Relaxed crystal structures

Y4ZrSi (P4mm), relaxed in r2SCAN:
{"group": "P4mm", "cell": {"a": 3.67, "c": 12.399}, "sites": [["Y", "1a", 0, 0, 0], ["Y", "1a", 0, 0, 0.3926], ["Y", "1b", 0.5, 0.5, 0.1986], ["Y", "1b", 0.5, 0.5, 0.7952], ["Zr", "1a", 0, 0, 0.6285], ["Si", "1b", 0.5, 0.5, 0.5386]]}

Y4ZrSi (Cm), relaxed in r2SCAN:
{"group": "Cm", "cell": {"a": 32.927, "b": 9.908, "c": 17.195, "beta": 100.04}, "sites": [["Y", "2a", 0, 0, 0], ["Y", "2a", 0.0025, 0, 0.2088], ["Y", "2a", 0.0335, 0, 0.8015], ["Y", "2a", 0.0965, 0, 0.4904], ["Y", "2a", 0.1503, 0, 0.8483], ["Y", "2a", 0.1899, 0, 0.2744], ["Y", "2a", 0.251, 0, 0.7506], ["Y", "2a", 0.2534, 0, 0.9605], ["Y", "2a", 0.2845, 0, 0.5532], ["Y", "2a", 0.3462, 0, 0.2406], ["Y", "2a", 0.3997, 0, 0.6003], ["Y", "2a", 0.441, 0, 0.0233], ["Y", "2a", 0.4999, 0, 0.501], ["Y", "2a", 0.5033, 0, 0.7105], ["Y", "2a", 0.5349, 0, 0.304], ["Y", "2a", 0.5973, 0, 0.9903], ["Y", "2a", 0.6499, 0, 0.3517], ["Y", "2a", 0.6918, 0, 0.7728], ["Y", "2a", 0.7485, 0, 0.2493], ["Y", "2a", 0.7539, 0, 0.4583], ["Y", "2a", 0.7841, 0, 0.0521], ["Y", "2a", 0.8471, 0, 0.74], ["Y", "2a", 0.9001, 0, 0.0994], ["Y", "2a", 0.9407, 0, 0.5222], ["Y", "4b", 0.0027, 0.1882, 0.3967], ["Y", "4b", 0.0037, 0.3129, 0.8968], ["Y", "4b", 0.0338, 0.1865, 0.6154], ["Y", "4b", 0.0342, 0.3144, 0.1163], ["Y", "4b", 0.0968, 0.1869, 0.3026], ["Y", "4b", 0.0967, 0.3146, 0.8031], ["Y", "4b", 0.1503, 0.1978, 0.6506], ["Y", "4b", 0.1501, 0.2993, 0.1501], ["Y", "4b", 0.1903, 0.1878, 0.4606], ["Y", "4b", 0.1912, 0.3129, 0.9586], ["Y", "4b", 0.2533, 0.1862, 0.1469], ["Y", "4b", 0.2531, 0.3134, 0.6466], ["Y", "4b", 0.2834, 0.1858, 0.3661], ["Y", "4b", 0.2849, 0.3117, 0.866], ["Y", "4b", 0.3472, 0.1868, 0.0541], ["Y", "4b", 0.347, 0.3124, 0.5516], ["Y", "4b", 0.4002, 0.1981, 0.4001], ["Y", "4b", 0.4001, 0.3009, 0.9008], ["Y", "4b", 0.4405, 0.3141, 0.7086], ["Y", "4b", 0.4411, 0.186, 0.2098], ["Zr", "2a", 0.0977, 0, 0.1359], ["Zr", "2a", 0.1705, 0, 0.0477], ["Zr", "2a", 0.3427, 0, 0.8811], ["Zr", "2a", 0.4206, 0, 0.8106], ["Zr", "2a", 0.5915, 0, 0.6325], ["Zr", "2a", 0.6699, 0, 0.5635], ["Zr", "2a", 0.8434, 0, 0.3823], ["Zr", "2a", 0.9193, 0, 0.3066], ["Zr", "4b", 0.0914, 0.1517, 0.9819], ["Zr", "4b", 0.0944, 0.3442, 0.4825], ["Zr", "4b", 0.3427, 0.3496, 0.2294], ["Zr", "4b", 0.3449, 0.1552, 0.7312], ["Si", "2a", 0.0943, 0, 0.6984], ["Si", "2a", 0.2028, 0, 0.5922], ["Si", "2a", 0.3444, 0, 0.4484], ["Si", "2a", 0.4528, 0, 0.3421], ["Si", "2a", 0.5949, 0, 0.1995], ["Si", "2a", 0.7014, 0, 0.0903], ["Si", "2a", 0.8447, 0, 0.9486], ["Si", "2a", 0.9518, 0, 0.8409], ["Si", "4b", 0.2011, 0.2858, 0.3064], ["Si", "4b", 0.2026, 0.2142, 0.8052], ["Si", "4b", 0.4514, 0.2144, 0.5551], ["Si", "4b", 0.4521, 0.286, 0.0564]]}

Y4ZrSi (Cmcm), relaxed in r2SCAN:
{"group": "Cmcm", "cell": {"a": 3.749, "b": 48.821, "c": 3.737}, "sites": [["Si", "4c", 0, 0.0165, 0.25], ["Zr", "4c", 0, 0.4706, 0.25], ["Y", "4c", 0, 0.0762, 0.25], ["Y", "4c", 0, 0.3719, 0.25], ["Y", "4c", 0, 0.1778, 0.25], ["Y", "4c", 0, 0.2742, 0.25]]}

Y4ZrSi (C2/m), relaxed in r2SCAN:
{"group": "C2/m", "cell": {"a": 10.149, "b": 10.144, "c": 26.576, "beta": 95.5}, "sites": [["Zr", "4i", 0.1739, 0, 0], ["Zr", "4g", 0, 0.3264, 0], ["Zr", "8j", 0.2662, 0.25, 0.0644], ["Si", "4i", 0.3959, 0, 0.0704], ["Si", "4i", 0.6397, 0, 0.0705], ["Si", "8j", 0.0176, 0.1219, 0.0703], ["Y", "4i", 0.2182, 0, 0.147], ["Y", "4i", 0.8558, 0, 0.1474], ["Y", "8j", 0.0366, 0.3179, 0.1471], ["Y", "8j", 0.3124, 0.2499, 0.2509], ["Y", "4i", 0.0654, 0, 0.2634], ["Y", "4i", 0.5656, 0, 0.2638], ["Y", "4i", 0.3388, 0, 0.3543], ["Y", "4i", 0.8378, 0, 0.3546], ["Y", "8j", 0.0882, 0.249, 0.3539], ["Y", "4i", 0.1126, 0, 0.451], ["Y", "4i", 0.6126, 0, 0.4507], ["Y", "8j", 0.3629, 0.2499, 0.4521]]}

Y4ZrSi (Pbcm), relaxed in r2SCAN:
{"group": "Pbcm", "cell": {"a": 19.116, "b": 6.066, "c": 5.883}, "sites": [["Zr", "4c", -0.0012, 0.25, 0], ["Si", "4d", 0.0999, 0.4981, 0.25], ["Y", "4d", 0.1454, 0.016, 0.25], ["Y", "4d", 0.2585, 0.5524, 0.25], ["Y", "4d", 0.3543, 0.0678, 0.25], ["Y", "4d", 0.4512, 0.5724, 0.25]]}

Y4ZrSi (Pbcm), relaxed in r2SCAN:
{"group": "Pbcm", "cell": {"a": 56.848, "b": 6.082, "c": 5.879}, "sites": [["Zr", "4c", 0, 0.25, 0], ["Si", "4d", 0.035, 0.5002, 0.25], ["Y", "4d", 0.0478, 0.0002, 0.25], ["Y", "4d", 0.0891, 0.5003, 0.25], ["Si", "4d", 0.1022, -0.0012, 0.25], ["Zr", "4c", 0.1368, 0.25, 0], ["Zr", "4c", 0.8628, 0.25, 0], ["Si", "4d", 0.1708, 0.499, 0.25], ["Y", "4d", 0.1857, 0.0159, 0.25], ["Y", "4d", 0.2241, 0.5529, 0.25], ["Y", "4d", 0.2564, 0.0691, 0.25], ["Y", "4d", 0.2888, 0.574, 0.25], ["Y", "4d", 0.3214, 0.0762, 0.25], ["Y", "4d", 0.3539, 0.5765, 0.25], ["Y", "4d", 0.3863, 0.0771, 0.25], ["Y", "4d", 0.4188, 0.5773, 0.25], ["Y", "4d", 0.4513, 0.0769, 0.25], ["Y", "4d", 0.4838, 0.5773, 0.25]]}

Y4ZrSi (Cmcm), relaxed in r2SCAN:
{"group": "Cmcm", "cell": {"a": 114.095, "b": 6.053, "c": 5.86}, "sites": [["Zr", "4a", 0, 0, 0], ["Zr", "4b", 0, 0.5, 0], ["Si", "8g", 0.0175, 0.75, 0.25], ["Y", "8g", 0.0244, 0.2502, 0.25], ["Y", "8g", 0.0443, 0.7503, 0.25], ["Si", "8g", 0.0512, 0.251, 0.25], ["Zr", "8e", 0.0687, 0, 0], ["Zr", "8e", 0.4312, 0, 0], ["Si", "8g", 0.0858, 0.2522, 0.25], ["Y", "8g", 0.0934, 0.768, 0.25], ["Y", "8g", 0.1122, 0.3026, 0.25], ["Y", "8g", 0.1282, 0.8186, 0.25], ["Y", "8g", 0.1445, 0.3232, 0.25], ["Y", "8g", 0.1608, 0.8252, 0.25], ["Y", "8g", 0.177, 0.3257, 0.25], ["Y", "8g", 0.1932, 0.8263, 0.25], ["Y", "8g", 0.2095, 0.3263, 0.25], ["Y", "8g", 0.2257, 0.8262, 0.25], ["Y", "8g", 0.2419, 0.3264, 0.25]]}

Y4ZrSi (C2/m), relaxed in r2SCAN:
{"group": "C2/m", "cell": {"a": 9.703, "b": 9.594, "c": 14.666, "beta": 99.67}, "sites": [["Zr", "4i", 0.1533, 0, -0.0002], ["Zr", "4g", 0, 0.3453, 0], ["Si", "8j", 0.2714, 0.2499, 0.0854], ["Y", "4i", 0.3704, 0, 0.1981], ["Y", "4i", 0.731, 0, 0.1987], ["Y", "8j", 0.0494, 0.1793, 0.197], ["Y", "8j", 0.349, 0.2427, 0.3975], ["Y", "4i", 0.096, 0, 0.4153], ["Y", "4i", 0.6112, 0, 0.4188]]}

Y4ZrSi (P-1), relaxed in r2SCAN:
{"group": "P-1", "cell": {"a": 7.092, "b": 7.146, "c": 40.152, "alpha": 92.56, "beta": 90.77, "gamma": 90.02}, "sites": [["Si", "2i", 0.8373, 0.5324, 0.0132], ["Si", "2i", 0.3372, 0.9741, 0.0131], ["Zr", "2i", 0.0117, 0.1851, 0.0325], ["Zr", "2i", 0.5117, 0.3312, 0.0325], ["Zr", "2i", 0.6687, 0.8311, 0.0418], ["Zr", "2i", 0.1687, 0.6897, 0.0418], ["Zr", "2i", 0.3446, 0.0231, 0.0829], ["Zr", "2i", 0.8446, 0.5184, 0.0829], ["Si", "2i", 0.7199, 0.1507, 0.0826], ["Si", "2i", 0.9671, 0.9067, 0.0852], ["Si", "2i", 0.2199, 0.3906, 0.0826], ["Si", "2i", 0.4671, 0.6359, 0.0852], ["Y", "2i", 0.0284, 0.2178, 0.1359], ["Y", "2i", 0.5285, 0.3502, 0.1359], ["Y", "2i", 0.6637, 0.8542, 0.1355], ["Y", "2i", 0.1637, 0.7137, 0.1355], ["Y", "2i", 0.3523, 0.0503, 0.2036], ["Y", "2i", 0.8521, 0.5521, 0.2036], ["Y", "2i", 0.3528, 0.5528, 0.213], ["Y", "2i", 0.853, 0.0542, 0.213], ["Y", "2i", 0.1084, 0.32, 0.2734], ["Y", "2i", 0.6086, 0.3174, 0.2734], ["Y", "2i", 0.1063, 0.8197, 0.2733], ["Y", "2i", 0.6062, 0.8176, 0.2733], ["Y", "2i", 0.3623, 0.085, 0.3384], ["Y", "2i", 0.8624, 0.0846, 0.3377], ["Y", "2i", 0.3622, 0.5849, 0.3377], ["Y", "2i", 0.8621, 0.5848, 0.3384], ["Y", "2i", 0.1157, 0.3517, 0.4025], ["Y", "2i", 0.6168, 0.3513, 0.4023], ["Y", "2i", 0.1175, 0.8504, 0.4023], ["Y", "2i", 0.6164, 0.8525, 0.4025], ["Y", "2i", 0.372, 0.1174, 0.468], ["Y", "2i", 0.8719, 0.1171, 0.4669], ["Y", "2i", 0.3721, 0.6173, 0.4669], ["Y", "2i", 0.8722, 0.6173, 0.468]]}
